Relaxed structures: Fm-3m K2Te(111) on Fd-3m Si(111)

3 cells of K2Te(111) on 7 of Si(111), with [1-21] along [2-31]; the film is strained by +2.0% and +2.0% in the plane and −1.4% along its normal. The learned potential PET-MAD placed the film on the substrate, for up to three pairs of terminations. DFT then relaxed up to 6 Å on each side of the interface, with the rest of the substrate held and the rest of the film rigid, and the same atoms of each slab alone.

The interface (7 H, 24 K, 112 Si and 12 Te atoms), relaxed in r2SCAN+rVV10:
155
Lattice="-1.9202 9.9774 0 -7.6806 -6.6516 0 0 0 56" pbc="T T F"
H -5.749 -3.32 7.212
H -7.669 0.006 7.212
H -3.829 0.006 7.212
H -9.589 3.332 7.212
H -5.749 3.332 7.212
H -1.909 3.332 7.212
H -3.829 6.657 7.212
Si -5.752 -3.322 8.706
Si -7.672 0.004 8.706
Si -3.832 0.004 8.706
Si -9.592 3.33 8.706
Si -5.752 3.33 8.706
Si -1.911 3.33 8.706
Si -3.832 6.655 8.706
Si -7.673 -2.215 9.462
Si -3.833 -2.215 9.462
Si -5.753 1.111 9.462
Si -1.913 1.111 9.462
Si -7.673 4.437 9.462
Si -3.833 4.437 9.462
Si -1.912 7.763 9.462
Si -7.671 -2.214 11.811
Si -3.831 -2.214 11.811
Si -5.751 1.112 11.811
Si -1.911 1.112 11.811
Si -7.671 4.438 11.811
Si -3.831 4.438 11.811
Si -1.911 7.764 11.811
Si -7.671 -4.431 12.59
Si -5.751 -1.106 12.59
Si -1.911 -1.106 12.59
Si -7.671 2.22 12.59
Si -3.831 2.22 12.59
Si -5.751 5.546 12.59
Si -1.91 5.546 12.59
Si -7.681 -4.434 14.937
Si -5.76 -1.109 14.937
Si -1.92 -1.109 14.937
Si -7.681 2.217 14.937
Si -3.84 2.217 14.937
Si -5.76 5.543 14.937
Si -1.92 5.543 14.937
Si -5.76 -3.326 15.721
Si -7.681 0 15.721
Si -3.84 0 15.721
Si 0 0 15.721
Si -5.76 3.326 15.721
Si -1.92 3.326 15.721
Si -3.84 6.652 15.721
Si -5.76 -3.326 18.073
Si -7.681 0 18.073
Si -3.84 0 18.073
Si 0 0 18.073
Si -5.76 3.326 18.073
Si -1.92 3.326 18.073
Si -3.84 6.652 18.073
Si -7.681 -2.217 18.856
Si -3.84 -2.217 18.856
Si -5.76 1.109 18.856
Si -1.92 1.109 18.856
Si -7.681 4.434 18.856
Si -3.84 4.434 18.856
Si -1.92 7.76 18.856
Si -7.681 -2.217 21.208
Si -3.84 -2.217 21.208
Si -5.76 1.109 21.208
Si -1.92 1.109 21.208
Si -7.681 4.434 21.208
Si -3.84 4.434 21.208
Si -1.92 7.76 21.208
Si -7.681 -4.434 21.992
Si -5.76 -1.109 21.992
Si -1.92 -1.109 21.992
Si -7.681 2.217 21.992
Si -3.84 2.217 21.992
Si -5.76 5.543 21.992
Si -1.92 5.543 21.992
Si -7.681 -4.434 24.344
Si -5.76 -1.109 24.344
Si -1.92 -1.109 24.344
Si -7.681 2.217 24.344
Si -3.84 2.217 24.344
Si -5.76 5.543 24.344
Si -1.92 5.543 24.344
Si -5.76 -3.326 25.128
Si -7.681 0 25.128
Si -3.84 0 25.128
Si 0 0 25.128
Si -5.76 3.326 25.128
Si -1.92 3.326 25.128
Si -3.84 6.652 25.128
Si -5.751 -3.342 27.477
Si -7.68 0.03 27.494
Si -3.875 -0.008 27.494
Si -0.025 -0.002 27.478
Si -5.738 3.308 27.495
Si -1.916 3.344 27.477
Si -3.844 6.653 27.47
Si -7.655 -2.2 28.236
Si -1.953 1.124 28.241
Si -7.683 4.4 28.24
Si -3.845 -2.228 28.261
Si -3.83 4.44 28.262
Si -1.933 7.768 28.262
Si -5.766 1.11 28.382
Si -7.686 -4.438 30.534
Si -3.752 -2.304 30.598
Si -7.731 -2.128 30.601
Si -1.981 1.021 30.607
Si -7.586 4.426 30.605
Si -3.816 4.56 30.6
Si -2.05 7.718 30.599
Si -5.768 1.108 30.865
Si -5.684 -1.259 31.396
Si -7.858 2.216 31.398
Si -3.759 2.363 31.403
Si -1.964 -1.109 31.564
Si -5.75 5.505 31.559
Si -1.897 5.571 31.567
K -7.696 -4.439 33.54
K -3.847 6.645 33.744
Te -5.367 -2.042 34.037
Te -8.695 2.327 34.041
Te -3.254 3.024 34.04
K -5.773 1.101 34.102
K -8.544 -1.13 34.836
K -2.45 -0.184 34.835
K -6.32 4.625 34.831
K -5.132 -2.223 37.379
K -8.973 2.212 37.379
K -3.212 3.321 37.379
Te -8.334 -1.114 38.512
Te -2.573 -0.006 38.512
Te -6.413 4.429 38.512
K -7.694 -4.44 39.645
K -5.774 1.103 39.645
K -3.854 6.646 39.645
K -8.333 -1.114 42.008
K -2.572 -0.005 42.008
K -6.412 4.429 42.008
Te -7.694 -4.44 43.142
Te -5.773 1.103 43.142
Te -3.853 6.646 43.142
K -5.134 -2.223 44.275
K -8.975 2.211 44.275
K -3.214 3.32 44.275
K -7.703 -4.447 46.621
K -5.782 1.097 46.621
K -3.862 6.64 46.621
Te -5.134 -2.223 47.801
Te -8.974 2.212 47.801
Te -3.213 3.32 47.801
K -8.337 -1.113 48.846
K -2.576 -0.005 48.846
K -6.417 4.43 48.846

The strained slab of Fm-3m K2Te(111) alone (24 K and 12 Te atoms), relaxed in r2SCAN+rVV10:
36
Lattice="-1.9202 9.9774 0 -7.6806 -6.6516 0 0 0 30.24" pbc="T T F"
K -7.706 -4.442 7.128
K -5.786 1.101 7.128
K -3.866 6.644 7.128
Te -5.147 -2.228 8.139
Te -8.987 2.207 8.139
Te -3.227 3.315 8.139
K -8.345 -1.121 9.308
K -2.585 -0.013 9.308
K -6.425 4.422 9.308
K -5.138 -2.234 11.645
K -8.978 2.201 11.645
K -3.218 3.309 11.645
Te -8.339 -1.125 12.778
Te -2.579 -0.017 12.778
Te -6.419 4.418 12.778
K -7.7 -4.451 13.911
K -5.78 1.092 13.911
K -3.86 6.635 13.911
K -8.338 -1.125 16.275
K -2.578 -0.017 16.275
K -6.418 4.418 16.275
Te -7.699 -4.451 17.408
Te -5.779 1.092 17.408
Te -3.859 6.635 17.408
K -5.14 -2.234 18.541
K -8.98 2.2 18.541
K -3.219 3.309 18.541
K -7.708 -4.458 20.888
K -5.788 1.085 20.888
K -3.867 6.628 20.888
Te -5.139 -2.234 22.067
Te -8.979 2.201 22.067
Te -3.219 3.309 22.067
K -8.342 -1.124 23.112
K -2.582 -0.016 23.112
K -6.422 4.419 23.112
